Relaxed crystal structures

Al4Ge3SiSe4 (Pm), relaxed in r2SCAN+rVV10:
{"group": "Pm", "cell": {"a": 6.657, "b": 3.844, "c": 11.471, "beta": 101.16}, "sites": [["Si", "1a", 0.679, 0, 0.037], ["Ge", "1b", 0.1801, 0.5, 0.0393], ["Ge", "1a", 0.3237, 0, 0.9598], ["Ge", "1b", 0.8168, 0.5, 0.961], ["Al", "1a", 0.7508, 0, 0.2526], ["Al", "1b", 0.2524, 0.5, 0.256], ["Al", "1a", 0.2486, 0, 0.7428], ["Al", "1b", 0.7471, 0.5, 0.7438], ["Se", "1a", 0.1158, 0, 0.3506], ["Se", "1b", 0.618, 0.5, 0.3499], ["Se", "1a", 0.8827, 0, 0.6485], ["Se", "1b", 0.3824, 0.5, 0.6465]]}

NaAlGe2Se2 (R3m), relaxed in r2SCAN+rVV10:
{"group": "R3m", "cell": {"a": 4.043, "c": 31.075}, "sites": [["Se", "3a", 0, 0, 0], ["Ge", "3a", 0, 0, 0.0738], ["Ge", "3a", 0, 0, 0.7662], ["Al", "3a", 0, 0, 0.8448], ["Se", "3a", 0, 0, 0.5461], ["Na", "3a", 0, 0, 0.2909]]}

Al4Ge3SiSe4 (Pm), relaxed in r2SCAN+rVV10:
{"group": "Pm", "cell": {"a": 6.627, "b": 3.826, "c": 11.334, "beta": 90}, "sites": [["Si", "1a", 0.6667, 0, 0.038], ["Ge", "1b", 0.1672, 0.5, 0.041], ["Ge", "1a", 0.3369, 0, 0.9604], ["Ge", "1b", 0.8302, 0.5, 0.9614], ["Al", "1a", 0.6668, 0, 0.2532], ["Al", "1b", 0.167, 0.5, 0.2571], ["Al", "1a", 0.3343, 0, 0.7442], ["Al", "1b", 0.8329, 0.5, 0.7448], ["Se", "1a", 0.3348, 0, 0.3523], ["Se", "1b", 0.8323, 0.5, 0.3511], ["Se", "1a", 0.6674, 0, 0.6476], ["Se", "1b", 0.1665, 0.5, 0.6485]]}

Al4Ge3SiSe4 (P3m1), relaxed in r2SCAN+rVV10:
{"group": "P3m1", "cell": {"a": 3.83, "c": 22.679}, "sites": [["Se", "1a", 0, 0, 0], ["Al", "1b", "1/3", "2/3", 0.0482], ["Ge", "1b", "1/3", "2/3", 0.1565], ["Si", "1a", 0, 0, 0.1935], ["Ge", "1a", 0, 0, 0.2984], ["Ge", "1c", "2/3", "1/3", 0.3383], ["Al", "1c", "2/3", "1/3", 0.4464], ["Se", "1a", 0, 0, 0.4945], ["Se", "1c", "2/3", "1/3", 0.6423], ["Al", "1a", 0, 0, 0.691], ["Al", "1a", 0, 0, 0.8046], ["Se", "1c", "2/3", "1/3", 0.8533]]}
